Relaxed structures from a DFT study of an adlayer of N(CH3)2 on Si-terminated C54-TiSi2(111)

They can include metastable forms and reference structures, such as a clean host or a free molecule. Learned potentials proposed many of the starting structures, and made any amorphous part.

A slab (C18H54N9Si48Ti24), relaxed in rev-vdW-DF2 with the first 30 atoms held:
153
Lattice="11.8869 0 0 -3.2621 11.4608 0 0 0 25" pbc="T T F"
Si 0.07 2.651 6
Si 6.014 2.651 6
Si 2.945 6.471 6
Si 8.889 6.471 6
Si -0.123 10.292 6
Si 5.82 10.292 6
Si 3.042 1.896 6.934
Si 8.986 1.896 6.934
Si -0.026 5.716 6.934
Si 5.917 5.716 6.934
Si 2.849 9.536 6.934
Si 8.792 9.536 6.934
Ti 5.072 0.384 7.256
Ti 11.016 0.384 7.256
Ti 2.004 4.204 7.256
Ti 7.947 4.204 7.256
Ti -1.065 8.024 7.256
Ti 4.879 8.024 7.256
Ti -0.968 3.448 8.19
Ti 4.975 3.448 8.19
Ti 1.907 7.269 8.19
Ti 7.85 7.269 8.19
Ti -1.162 11.089 8.19
Ti 4.782 11.089 8.19
Si 1.062 1.936 8.512
Si 7.005 1.936 8.512
Si 3.937 5.757 8.512
Si 9.88 5.757 8.512
Si 0.868 9.577 8.512
Si 6.812 9.577 8.512
Si 9.926 1.209 9.433
Si 0.896 5.03 9.434
Si 6.86 5.026 9.439
Si -2.126 8.858 9.443
Si 3.837 8.869 9.429
Si 3.972 1.203 9.453
Si 2.923 3.476 9.725
Si 8.865 3.471 9.699
Si -0.157 7.296 9.683
Si 5.816 7.3 9.724
Si 2.707 11.098 9.715
Si 8.665 11.087 9.704
Si -0.078 2.685 10.573
Si 5.904 2.681 10.591
Si 8.814 6.512 10.575
Si 2.95 6.597 10.577
Si -0.214 10.341 10.748
Si 5.775 10.348 10.705
Ti 1.835 8.803 10.992
Ti 1.94 1.201 11.106
Ti 7.91 1.188 11.098
Ti -1.05 5.001 11.145
Ti 4.876 4.975 11.09
Ti 7.779 8.781 11.086
Ti 10.892 0.388 11.906
Ti 7.789 4.156 11.888
Ti -1.145 7.995 11.935
Ti 4.95 0.344 11.98
Ti 1.825 4.075 12
Si 0.975 6.57 12.025
Ti 4.849 8.022 12.004
Si 4.025 2.701 12.137
Si 9.873 2.744 12.129
Si 6.92 6.491 12.125
Si 3.808 10.322 12.11
Si -2.178 10.346 12.199
Si 3.136 5.947 12.986
Si 9.161 6.257 13.166
Si 0.105 2.567 13.258
Si 6.276 2.484 13.353
Si 5.992 9.496 13.719
N 0.661 11.057 13.844
N 6.871 11.119 13.829
H 8.249 0.592 13.94
Si -0.495 9.576 13.893
N 4.133 7.055 13.992
H 2.496 1.131 14.126
N 2.288 4.846 14.186
H 5.359 5.346 14.181
H 2.126 9.608 14.189
H 2.696 11.268 14.336
H 9.59 1.637 14.377
H 0.655 6.196 14.418
C 9.215 0.619 14.461
H 2.271 7.86 14.473
H 0.139 0.213 14.602
C 3.377 0.715 14.634
H 3.957 3.636 14.551
H 8.479 9.926 14.559
C 1.859 10.594 14.559
H 4.139 1.497 14.738
C 5.19 6.305 14.692
H 6.142 6.835 14.673
H 9.973 3.708 14.81
H 7.511 4.597 14.783
C 8.008 10.899 14.753
N 9.085 5.957 14.902
C 3.265 7.769 14.93
C 1.175 5.4 14.97
N -0.174 2.552 15.058
C 3.054 3.978 15.065
H 3.642 8.766 15.149
N 6.32 2.34 15.198
H 0.449 4.612 15.18
H -1.193 7.196 15.264
H 7.749 7.895 15.306
H 2.474 3.097 15.353
H 7.101 0.395 15.504
H 9.095 0.376 15.525
C 8.096 5.133 15.543
N 6.01 9.09 15.475
H 3.116 0.368 15.646
C 10.554 3.223 15.604
H 5.566 4.269 15.649
H 4.9 6.132 15.742
H 0.842 7.912 15.742
N -0.631 9.422 15.682
H 1.707 10.572 15.651
C 9.982 6.592 15.829
H 7.662 10.933 15.798
H 1.466 1.467 15.854
H 1.544 5.804 15.931
H 3.166 7.215 15.878
H 3.335 4.511 15.993
C 6.747 1.254 16.056
C 5.816 3.334 16.131
C 7.104 8.35 16.072
C 0.591 2.034 16.171
H 9.903 2.524 16.167
H 8.554 4.377 16.204
H 7.417 5.728 16.179
H 4.349 10.221 16.171
H -2.108 10.857 16.169
H -1.025 3.999 16.33
H -1.357 5.857 16.446
C 0.296 8.577 16.414
H 9.446 7.263 16.531
C 5.221 9.672 16.542
C -1.434 10.148 16.645
H 5.918 0.919 16.717
H 7.569 1.589 16.724
H 4.916 2.955 16.66
H 6.718 7.549 16.734
H 7.736 9.002 16.707
H -0.041 1.366 16.794
H 0.932 2.851 16.843
H 6.57 3.543 16.916
H 1.038 9.178 16.985
H -0.236 7.95 17.155
H 4.847 8.879 17.224
H 5.818 10.372 17.168
H -2.041 9.451 17.259
H -0.797 10.719 17.357

A slab (C18H54N9Si48Ti24), relaxed in rev-vdW-DF2 with the first 30 atoms held:
153
Lattice="11.8869 0 0 -3.2621 11.4608 0 0 0 25" pbc="T T F"
Si 0.07 2.651 6
Si 6.014 2.651 6
Si 2.945 6.471 6
Si 8.889 6.471 6
Si -0.123 10.292 6
Si 5.82 10.292 6
Si 3.042 1.896 6.934
Si 8.986 1.896 6.934
Si -0.026 5.716 6.934
Si 5.917 5.716 6.934
Si 2.849 9.536 6.934
Si 8.792 9.536 6.934
Ti 5.072 0.384 7.256
Ti 11.016 0.384 7.256
Ti 2.004 4.204 7.256
Ti 7.947 4.204 7.256
Ti -1.065 8.024 7.256
Ti 4.879 8.024 7.256
Ti -0.968 3.448 8.19
Ti 4.975 3.448 8.19
Ti 1.907 7.269 8.19
Ti 7.85 7.269 8.19
Ti -1.162 11.089 8.19
Ti 4.782 11.089 8.19
Si 1.062 1.936 8.512
Si 7.005 1.936 8.512
Si 3.937 5.757 8.512
Si 9.88 5.757 8.512
Si 0.868 9.577 8.512
Si 6.812 9.577 8.512
Si 3.979 1.204 9.427
Si 0.909 5.048 9.431
Si 6.884 5.024 9.44
Si 3.807 8.842 9.443
Si -2.141 8.865 9.437
Si 9.95 1.199 9.459
Si 8.889 3.43 9.697
Si 2.89 3.463 9.685
Si -0.152 7.314 9.68
Si 2.721 11.102 9.722
Si 8.684 11.112 9.705
Si 5.784 7.286 9.751
Si 5.924 2.674 10.536
Si 8.794 6.553 10.522
Si 2.877 6.481 10.635
Si 5.745 10.344 10.624
Si -0.022 2.731 10.698
Si -0.218 10.31 10.723
Ti 1.987 1.171 11.032
Ti 4.906 4.943 11.058
Ti -1.12 5.026 11.055
Ti 1.851 8.78 11.097
Ti 7.947 1.187 11.193
Ti 7.797 8.837 11.151
Ti 7.885 4.185 11.837
Ti 10.974 0.432 11.899
Ti 1.85 4.232 11.923
Ti -1.221 8.019 11.876
Ti 4.914 0.334 11.952
Si 3.961 2.702 12.041
Ti 4.766 7.97 12.026
Si 0.812 6.544 12.096
Si 9.903 2.723 12.219
Si 6.843 6.478 12.209
Si 3.834 10.342 12.168
Si -2.171 10.368 12.29
Si 6.147 2.55 13.084
Si 9.185 6.252 13.081
Si 2.796 6.828 13.32
Si 5.98 10.516 13.287
Si 0.06 1.957 13.735
N 5.913 6.915 13.741
N 0.921 3.611 13.831
H 4.721 5.156 13.766
Si -0.383 9.508 13.796
N 0.83 10.947 13.849
H -1.003 4.458 14.052
H 2.485 0.814 14.168
H 7.468 8.257 14.231
H 2.777 2.726 14.313
H 2.341 9.54 14.31
H 2.767 4.494 14.366
H 0.31 5.566 14.449
C 5.44 5.693 14.401
H 8.243 3.956 14.547
C -0.019 4.519 14.524
H 2.81 11.247 14.539
C 3.459 0.57 14.617
H 4.117 1.442 14.603
C 2.179 3.587 14.596
H 6.282 5.017 14.583
C 6.7 7.653 14.732
C 1.995 10.521 14.653
N 9.117 5.858 14.795
H 8.264 10.314 14.76
H 7.815 1.234 14.906
N 6.134 2.49 14.886
H 4.122 8.58 14.881
N 2.788 6.977 15.119
N 6.201 10.543 15.063
H 9.664 1.959 15.215
H 4.428 3.651 15.32
C 8.546 4.659 15.341
H 6.061 8.308 15.317
H 4.967 5.926 15.363
H 7.201 6.951 15.408
H -1.851 7.617 15.44
N -0.16 1.722 15.493
C 7.137 1.747 15.603
H -0.117 4.239 15.588
H 0.867 7.833 15.642
N -0.597 9.318 15.553
C 7.532 10.308 15.579
H 3.319 0.267 15.666
H 2.005 3.578 15.678
C 3.645 7.997 15.679
H 1.73 10.467 15.723
C 5.22 3.098 15.828
H 4.223 10.525 15.795
C 9.637 6.683 15.851
H -2.021 10.823 15.88
C 10.399 1.923 16.023
H 9.28 4.159 15.989
H 7.664 4.873 15.981
H 1.467 5.563 16.026
H 7.596 9.337 16.106
C 2.364 6.141 16.236
C 5.251 10.482 16.154
H 6.66 0.991 16.255
H 1.808 1.558 16.294
H 7.734 2.4 16.269
H 4.438 7.554 16.313
C 0.266 8.45 16.318
H 3.068 8.675 16.334
H 7.822 11.073 16.309
H -1.452 6.15 16.406
C -1.444 10.082 16.435
H 4.75 2.33 16.478
H 5.748 3.802 16.504
C 0.778 1.755 16.601
H 10.357 2.872 16.594
H 3.172 5.45 16.557
H 8.851 6.929 16.599
H 10.113 1.13 16.738
H 5.381 9.554 16.746
H 5.401 11.317 16.862
H -0.312 7.793 16.994
H 0.953 9.033 16.97
H -2.147 9.422 16.985
H 0.749 2.731 17.136
H 2.141 6.782 17.108
H -0.845 10.616 17.205
H 0.499 0.989 17.354

A slab (C18H54N9Si48Ti24), relaxed in rev-vdW-DF2 with the first 30 atoms held:
153
Lattice="11.8869 0 0 -3.2621 11.4608 0 0 0 25" pbc="T T F"
Si 0.07 2.651 6
Si 6.014 2.651 6
Si 2.945 6.471 6
Si 8.889 6.471 6
Si -0.123 10.292 6
Si 5.82 10.292 6
Si 3.042 1.896 6.934
Si 8.986 1.896 6.934
Si -0.026 5.716 6.934
Si 5.917 5.716 6.934
Si 2.849 9.536 6.934
Si 8.792 9.536 6.934
Ti 5.072 0.384 7.256
Ti 11.016 0.384 7.256
Ti 2.004 4.204 7.256
Ti 7.947 4.204 7.256
Ti -1.065 8.024 7.256
Ti 4.879 8.024 7.256
Ti -0.968 3.448 8.19
Ti 4.975 3.448 8.19
Ti 1.907 7.269 8.19
Ti 7.85 7.269 8.19
Ti -1.162 11.089 8.19
Ti 4.782 11.089 8.19
Si 1.062 1.936 8.512
Si 7.005 1.936 8.512
Si 3.937 5.757 8.512
Si 9.88 5.757 8.512
Si 0.868 9.577 8.512
Si 6.812 9.577 8.512
Si 3.97 1.206 9.432
Si 0.885 5.027 9.436
Si 6.869 5.041 9.437
Si -2.126 8.864 9.428
Si 3.849 8.887 9.439
Si 9.913 1.184 9.452
Si 2.91 3.487 9.702
Si 8.879 3.451 9.701
Si -0.169 7.311 9.664
Si 5.808 7.298 9.738
Si 2.723 11.107 9.726
Si 8.646 11.096 9.72
Si 5.881 2.692 10.521
Si -0.095 2.651 10.601
Si 8.82 6.514 10.582
Si 3.001 6.639 10.565
Si -0.184 10.343 10.709
Si 5.725 10.327 10.769
Ti 1.859 8.823 11.037
Ti 7.792 8.791 11.035
Ti 1.955 1.199 11.073
Ti 7.895 1.215 11.135
Ti -1.067 4.968 11.145
Ti 4.892 4.978 11.105
Ti 7.834 4.214 11.841
Ti 4.914 0.35 11.948
Si 0.961 6.54 11.915
Ti -1.126 7.989 11.927
Ti 10.908 0.302 11.996
Ti 1.795 4.08 11.981
Si 3.957 2.713 12.076
Si 6.894 6.532 12.134
Ti 4.819 8.041 12.05
Si -2.097 10.359 12.147
Si 9.867 2.681 12.204
Si 3.81 10.424 12.291
Si 3.162 5.952 12.938
Si 6.151 2.557 13.058
Si 9.127 6.283 13.195
Si 0.117 2.597 13.317
H 7.964 8.62 13.864
Si -0.322 9.537 13.859
Si 5.545 9.714 13.942
N 0.718 11.106 13.876
H 2.224 0.849 13.996
N 4.044 7.061 14.041
N 7.164 10.619 13.969
N 2.225 4.88 14.112
H 5.395 5.431 14.256
H 3.743 1.669 14.411
H 0.912 6.532 14.406
H 2.246 8.07 14.429
H -2.784 9.875 14.375
C 3.195 0.727 14.498
H 8.06 0.998 14.484
H 0.114 4.991 14.463
C 8.062 9.54 14.455
H 2.451 10.047 14.506
H 8.587 2.676 14.639
H 3.988 3.881 14.595
H 10.004 1.092 14.738
C 1.039 5.494 14.744
H 5.725 0.346 14.807
N 6.487 2.355 14.81
H 7.324 4.632 14.757
C 5.135 6.37 14.762
H 6.044 6.984 14.757
C 1.843 10.9 14.814
H 10.168 4.03 14.906
N 8.823 6.094 14.933
C 10.537 0.186 15.017
C 7.862 1.943 15.023
C 3.113 7.693 14.989
H 11.595 0.434 15.114
N -0.023 2.79 15.122
C 3.017 4.101 15.054
H 2.538 3.154 15.302
C 7.888 5.173 15.53
H -1.71 7.584 15.47
H 3.597 8.522 15.505
H 7.873 9.328 15.516
H 3.052 0.513 15.568
N -0.58 9.4 15.642
C 10.75 3.519 15.685
H 2.775 6.96 15.738
N 5.266 9.642 15.729
H 1.141 5.483 15.844
H 4.839 6.151 15.802
H 0.74 7.766 15.842
H 1.474 10.739 15.841
H 1.522 1.567 15.908
H 4.693 2.421 15.941
C 9.543 6.828 15.943
H 3.889 11.234 15.879
C 5.753 2.686 16.02
H 3.192 4.656 15.997
H -2.047 10.895 15.984
H 6.91 11.27 15.989
H 8.063 1.791 16.094
C 0.701 2.206 16.23
H 8.398 4.426 16.167
H 7.178 5.706 16.194
H 6.594 8.032 16.198
H 10.083 2.847 16.26
H 5.813 3.756 16.299
H -0.777 4.286 16.402
C 0.245 8.521 16.454
C -1.409 10.196 16.529
C 4.408 10.515 16.508
H -1.721 6.162 16.572
H 8.839 7.343 16.631
C 5.916 8.743 16.674
H 0.027 1.592 16.866
H 6.16 2.107 16.868
H 1.115 2.992 16.897
H 1.026 9.08 17.013
H -2.069 9.539 17.133
H 3.649 9.934 17.077
H -0.369 7.99 17.207
H 5.157 8.158 17.24
H -0.798 10.783 17.25
H 5 11.083 17.258
H 6.498 9.319 17.425

A slab (C18H54N9Si48Ti24), relaxed in rev-vdW-DF2 with the first 30 atoms held:
153
Lattice="11.8869 0 0 -3.2621 11.4608 0 0 0 25" pbc="T T F"
Si 0.07 2.651 6
Si 6.014 2.651 6
Si 2.945 6.471 6
Si 8.889 6.471 6
Si -0.123 10.292 6
Si 5.82 10.292 6
Si 3.042 1.896 6.934
Si 8.986 1.896 6.934
Si -0.026 5.716 6.934
Si 5.917 5.716 6.934
Si 2.849 9.536 6.934
Si 8.792 9.536 6.934
Ti 5.072 0.384 7.256
Ti 11.016 0.384 7.256
Ti 2.004 4.204 7.256
Ti 7.947 4.204 7.256
Ti -1.065 8.024 7.256
Ti 4.879 8.024 7.256
Ti -0.968 3.448 8.19
Ti 4.975 3.448 8.19
Ti 1.907 7.269 8.19
Ti 7.85 7.269 8.19
Ti -1.162 11.089 8.19
Ti 4.782 11.089 8.19
Si 1.062 1.936 8.512
Si 7.005 1.936 8.512
Si 3.937 5.757 8.512
Si 9.88 5.757 8.512
Si 0.868 9.577 8.512
Si 6.812 9.577 8.512
Si 9.929 1.211 9.433
Si 0.897 5.029 9.435
Si 6.859 5.027 9.439
Si -2.125 8.858 9.443
Si 3.837 8.866 9.428
Si 3.97 1.203 9.452
Si 2.924 3.476 9.726
Si 8.866 3.471 9.7
Si -0.154 7.294 9.686
Si 5.816 7.3 9.726
Si 2.703 11.098 9.71
Si 8.667 11.086 9.706
Si -0.075 2.688 10.575
Si 5.904 2.681 10.59
Si 8.815 6.511 10.575
Si 2.945 6.591 10.581
Si 5.785 10.352 10.702
Si -0.216 10.337 10.752
Ti 1.835 8.801 10.985
Ti 1.941 1.2 11.108
Ti 7.912 1.188 11.095
Ti -1.046 5.003 11.149
Ti 4.876 4.975 11.091
Ti 7.779 8.778 11.087
Ti 10.892 0.391 11.909
Ti 7.787 4.152 11.888
Ti -1.147 7.991 11.935
Ti 4.95 0.34 11.978
Ti 1.833 4.077 12.004
Si 0.981 6.576 12.045
Ti 4.852 8.019 12.008
Si 4.027 2.696 12.138
Si 9.878 2.747 12.133
Si 6.923 6.488 12.124
Si 3.812 10.319 12.086
Si -2.185 10.344 12.2
Si 3.142 5.953 12.998
Si 9.168 6.241 13.162
Si 6.283 2.465 13.347
Si 0.112 2.572 13.262
Si 6.008 9.494 13.718
N 0.656 11.034 13.833
N 6.866 11.128 13.833
H 8.241 0.597 13.93
Si -0.523 9.572 13.897
N 4.15 7.051 14.008
H 2.074 9.533 14.108
H 2.527 1.127 14.155
N 2.313 4.834 14.196
H 5.369 5.334 14.176
H 2.714 11.165 14.276
H 9.576 1.643 14.382
H 0.662 6.156 14.439
C 9.202 0.624 14.46
H 3.998 3.637 14.541
H 2.285 7.819 14.546
C 1.853 10.52 14.507
H 0.13 0.235 14.607
C 3.41 0.693 14.645
H 8.479 9.946 14.571
H 4.183 1.465 14.743
C 5.211 6.292 14.693
H 6.166 6.816 14.665
H 9.982 3.693 14.828
H 7.542 4.566 14.786
C 8.003 10.918 14.76
N 9.107 5.935 14.897
C 1.211 5.385 14.997
C 3.3 7.775 14.958
N -0.154 2.553 15.063
C 3.096 3.97 15.065
H 3.652 8.792 15.121
N 6.33 2.308 15.189
H 0.507 4.588 15.243
H -1.177 7.183 15.25
H 7.778 7.886 15.281
H 2.527 3.084 15.356
H 7.053 0.337 15.474
H 9.073 0.38 15.522
C 8.119 5.115 15.543
N 6.04 9.078 15.472
C 10.57 3.211 15.617
H 1.732 10.482 15.602
H 3.159 0.342 15.658
H 5.629 4.253 15.656
H 4.934 6.115 15.746
H 0.817 7.907 15.747
N -0.651 9.425 15.687
H 1.495 1.474 15.848
C 10.003 6.578 15.82
H 7.655 10.955 15.805
H 1.598 5.82 15.937
H 3.259 7.255 15.931
C 6.702 1.192 16.036
H 3.382 4.504 15.991
C 5.857 3.308 16.131
C 7.141 8.338 16.054
C 0.621 2.039 16.171
H 9.928 2.504 16.181
H 8.578 4.37 16.217
H 7.433 5.713 16.168
H 4.388 10.208 16.194
H -2.111 10.875 16.177
H -1.013 3.988 16.345
H -1.33 5.848 16.436
C 0.274 8.577 16.418
H 9.467 7.249 16.521
C 5.266 9.66 16.55
H 5.846 0.864 16.666
H 7.511 1.491 16.735
H 4.949 2.95 16.66
H 6.764 7.535 16.719
H 7.778 8.99 16.684
C -1.442 10.162 16.652
H -0.003 1.37 16.799
H 0.965 2.857 16.84
H 6.619 3.491 16.914
H 1.02 9.177 16.985
H -0.258 7.955 17.163
H 4.902 8.865 17.237
H 5.872 10.359 17.169
H -2.051 9.472 17.272
H -0.794 10.728 17.359

A slab (C20H60N10Si48Ti24), relaxed in rev-vdW-DF2 with the first 30 atoms held:
162
Lattice="11.8869 0 0 -3.2621 11.4608 0 0 0 25" pbc="T T F"
Si 0.07 2.651 6
Si 6.014 2.651 6
Si 2.945 6.471 6
Si 8.889 6.471 6
Si -0.123 10.292 6
Si 5.82 10.292 6
Si 3.042 1.896 6.934
Si 8.986 1.896 6.934
Si -0.026 5.716 6.934
Si 5.917 5.716 6.934
Si 2.849 9.536 6.934
Si 8.792 9.536 6.934
Ti 5.072 0.384 7.256
Ti 11.016 0.384 7.256
Ti 2.004 4.204 7.256
Ti 7.947 4.204 7.256
Ti -1.065 8.024 7.256
Ti 4.879 8.024 7.256
Ti -0.968 3.448 8.19
Ti 4.975 3.448 8.19
Ti 1.907 7.269 8.19
Ti 7.85 7.269 8.19
Ti -1.162 11.089 8.19
Ti 4.782 11.089 8.19
Si 1.062 1.936 8.512
Si 7.005 1.936 8.512
Si 3.937 5.757 8.512
Si 9.88 5.757 8.512
Si 0.868 9.577 8.512
Si 6.812 9.577 8.512
Si 4.021 1.219 9.44
Si 9.948 1.205 9.42
Si 0.935 5.02 9.43
Si 6.835 5.017 9.428
Si -2.143 8.829 9.41
Si 3.79 8.86 9.458
Si 2.906 3.444 9.666
Si 8.86 3.464 9.711
Si -0.115 7.29 9.69
Si 5.771 7.293 9.699
Si 2.754 11.111 9.725
Si 8.64 11.1 9.666
Si 8.736 6.427 10.574
Si 2.793 6.545 10.604
Si -0.008 2.703 10.674
Si 5.962 2.732 10.704
Si -0.093 10.348 10.687
Si 5.756 10.306 10.736
Ti 1.968 1.13 10.986
Ti 7.972 1.178 11.004
Ti 7.753 8.73 10.984
Ti -1.083 5.005 11.063
Ti 4.809 5.027 11.078
Ti 1.883 8.849 11.309
Ti -1.301 7.859 11.821
Ti 10.921 0.309 11.94
Ti 5.082 0.491 11.928
Ti 1.887 4.214 11.872
Ti 4.754 7.978 11.943
Si -2.174 10.223 11.889
Si 3.92 2.704 12.017
Ti 7.817 4.163 11.956
Si 9.96 2.703 12.14
Si 6.867 6.546 12.158
Si 3.87 10.419 12.214
Si 0.877 6.544 12.26
H -0.074 10.997 13.129
Si 3.153 6.249 13.293
Si 9.041 6.498 13.263
Si 0.154 1.869 13.637
N 1.226 9.355 13.628
N 1.114 3.438 13.769
Si 5.926 1.978 13.857
N 6.869 3.542 13.913
H 4.998 4.512 13.871
Si -0.195 8.258 13.919
Si 5.394 9.561 13.947
C 0.694 10.689 13.86
N 6.768 10.82 13.852
H 1.559 11.413 13.911
H -0.677 4.518 13.964
H 2.634 2.066 14.18
H 8.92 4.044 14.244
H 7.982 9.12 14.186
H 8.363 0.542 14.352
H 9.867 1.428 14.359
H 6.335 5.535 14.397
H 3.052 9.93 14.406
H 8.843 10.641 14.361
H 3.103 3.741 14.508
C 0.28 4.407 14.494
C 5.919 4.529 14.467
H 0.755 5.398 14.526
C 9.429 0.469 14.627
C 2.279 3.024 14.583
C 2.259 9.22 14.649
C 7.885 10.151 14.563
C 8.096 3.513 14.745
H 2.68 8.216 14.659
H 8.425 2.489 14.92
H 5.019 7.306 14.937
H 0.255 10.766 14.867
N 3.346 6.048 15.121
N 8.966 6.386 15.052
H 7.073 7.261 15.093
H 1.669 0.126 15.381
H 3.617 1.134 15.363
N 0.071 1.499 15.42
H 0.094 4.071 15.521
H 5.671 4.304 15.516
N 5.593 1.817 15.618
H 2.001 2.892 15.635
H -0.945 5.91 15.566
H 1.864 9.486 15.641
H 7.717 10.138 15.649
H 3.551 11.321 15.634
H 9.526 0.314 15.707
H 7.918 4.011 15.705
C 4.412 6.828 15.715
N -0.293 8.234 15.679
H -2.132 9.239 15.692
N 4.995 9.753 15.722
C 7.807 6.819 15.78
H 10.34 2.754 15.979
C 9.933 5.817 15.959
H 1.484 7.192 16.048
C 1.023 0.651 16.097
C 4.344 1.303 16.148
H 1.812 4.891 16.104
H 9.731 4.753 16.197
C 2.805 5.302 16.26
H 7.309 6.002 16.346
H 5.064 6.197 16.349
C 4.121 10.722 16.348
C 11.137 2.148 16.424
H 3.989 7.613 16.364
C -1.342 8.935 16.384
H 8.1 7.582 16.526
H 6.416 8.38 16.488
H 7.471 2.177 16.596
H 3.487 4.478 16.556
C 0.664 7.659 16.598
H 4.488 0.357 16.711
H -2.752 11.351 16.717
H 1.677 1.228 16.786
C 6.397 2.206 16.779
C 5.783 9.201 16.807
H 3.903 2.038 16.85
H 9.907 6.351 16.923
H -0.943 9.838 16.891
H 3.407 10.221 17.037
H 4.71 11.424 16.976
H 10.661 1.396 17.089
H -0.152 2.812 17.089
H 2.742 5.973 17.137
H 6.127 3.216 17.152
H 0.191 6.89 17.243
H -1.796 8.308 17.176
H 1.095 8.424 17.278
H 6.432 9.973 17.282
H 6.197 1.499 17.602
H 5.122 8.824 17.615

A slab (C20H60N10Si48Ti24), relaxed in rev-vdW-DF2 with the first 30 atoms held:
162
Lattice="11.8869 0 0 -3.2621 11.4608 0 0 0 25" pbc="T T F"
Si 0.07 2.651 6
Si 6.014 2.651 6
Si 2.945 6.471 6
Si 8.889 6.471 6
Si -0.123 10.292 6
Si 5.82 10.292 6
Si 3.042 1.896 6.934
Si 8.986 1.896 6.934
Si -0.026 5.716 6.934
Si 5.917 5.716 6.934
Si 2.849 9.536 6.934
Si 8.792 9.536 6.934
Ti 5.072 0.384 7.256
Ti 11.016 0.384 7.256
Ti 2.004 4.204 7.256
Ti 7.947 4.204 7.256
Ti -1.065 8.024 7.256
Ti 4.879 8.024 7.256
Ti -0.968 3.448 8.19
Ti 4.975 3.448 8.19
Ti 1.907 7.269 8.19
Ti 7.85 7.269 8.19
Ti -1.162 11.089 8.19
Ti 4.782 11.089 8.19
Si 1.062 1.936 8.512
Si 7.005 1.936 8.512
Si 3.937 5.757 8.512
Si 9.88 5.757 8.512
Si 0.868 9.577 8.512
Si 6.812 9.577 8.512
Si 4.005 1.205 9.428
Si 9.945 1.2 9.429
Si 0.925 5.006 9.434
Si 6.843 5.028 9.429
Si -2.134 8.845 9.399
Si 3.805 8.844 9.416
Si 8.846 3.448 9.68
Si 2.92 3.456 9.712
Si -0.143 7.279 9.654
Si 5.789 7.307 9.708
Si 2.708 11.102 9.698
Si 8.651 11.102 9.702
Si 2.823 6.486 10.629
Si 8.751 6.466 10.595
Si -0.017 2.7 10.694
Si 5.907 2.701 10.711
Si -0.19 10.319 10.7
Si 5.767 10.308 10.764
Ti 2.004 1.162 11.015
Ti 7.938 1.158 11.005
Ti -1.084 5.012 11.039
Ti 1.818 8.785 10.989
Ti 7.796 8.778 11.011
Ti 4.853 5.016 11.074
Ti -1.211 7.943 11.816
Ti 1.839 4.2 11.929
Ti 7.807 4.22 11.886
Ti 4.939 0.343 11.971
Ti 10.908 0.338 11.979
Ti 4.673 7.961 11.961
Si 9.904 2.748 12.119
Si -2.158 10.299 12.072
Si 3.757 10.317 12.071
Si 3.979 2.753 12.209
Si 0.95 6.61 12.191
Si 6.837 6.618 12.163
Si 8.934 6.805 13.308
Si 3.065 6.511 13.437
Si 5.9 2.041 13.748
Si -0.462 9.247 13.745
Si -0.168 2.093 13.778
N 0.823 3.65 13.82
N 6.964 3.56 13.797
N 0.668 10.753 13.756
H -0.986 4.749 13.884
H 2.212 0.488 14.006
H 9.635 1.196 14.041
H 5.203 4.74 13.956
N 6.583 10.564 13.96
H 8.194 9.226 14.11
Si 5.285 9.279 14.064
H 8.152 0.312 14.222
H 2.128 9.32 14.255
H 8.711 2.538 14.429
C -0.034 4.676 14.43
H 6.73 5.535 14.445
H 0.442 5.665 14.385
H 8.629 10.918 14.388
C 3.169 0.297 14.514
C 9.213 0.308 14.516
H 2.417 2.44 14.462
C 6.17 4.598 14.457
H 2.656 10.985 14.505
H 3.731 1.226 14.58
C 7.855 10.161 14.574
C 1.796 10.313 14.59
C 1.945 3.378 14.744
C 8.098 3.384 14.722
H 2.69 4.178 14.672
H 8.71 4.298 14.694
H 5.223 6.682 15.039
N 8.72 6.817 15.089
N 3.195 6.249 15.244
H 6.799 7.652 15.202
H 1.056 7.655 15.385
N 5.637 1.888 15.534
H 6.024 4.306 15.502
H -0.227 4.421 15.481
H -1.197 6.257 15.494
N -0.614 8.915 15.495
H -0.263 11.415 15.547
H 9.305 0.428 15.601
N -0.419 1.92 15.567
H 1.483 10.281 15.64
H 4.08 3.303 15.694
H 3.027 8.441 15.736
H 7.798 9.991 15.654
H 1.157 0.55 15.761
H 7.736 3.238 15.756
H 1.591 3.306 15.785
C 4.524 6.365 15.81
N 4.874 9.466 15.807
H 7.12 0.42 15.903
H 9.949 3.345 15.946
C 7.57 7.226 15.854
C 9.723 6.306 15.989
H 1.313 5.652 16.08
C 0.413 8.13 16.136
H -2.253 10.095 16.078
H 4.834 5.405 16.246
C 4.642 2.6 16.311
C 0.443 1.092 16.375
C 6.427 1.078 16.435
H 9.455 5.305 16.386
C 2.344 5.848 16.359
H 7.123 6.387 16.427
C 3.612 9.066 16.408
C 10.569 2.618 16.463
C -1.41 9.565 16.51
H 4.571 7.081 16.64
H 7.858 7.996 16.596
H 3.035 9.95 16.713
H 6.622 10.397 16.673
H 3.921 1.901 16.791
H 2.746 4.938 16.846
H -0.019 7.346 16.781
H 1.053 8.748 16.799
H 9.822 6.962 16.87
C 5.67 9.947 16.938
H 11.752 0.357 16.977
H 9.899 1.911 17.001
H 5.772 0.445 17.07
H 1.027 1.7 17.103
H 7.024 1.706 17.133
H 5.115 3.179 17.134
H 2.347 6.638 17.134
H -0.817 10.286 17.12
H -0.749 3.165 17.248
H -1.81 8.823 17.227
H 3.787 8.501 17.341
H 5.1 10.707 17.507
H 5.873 9.11 17.636
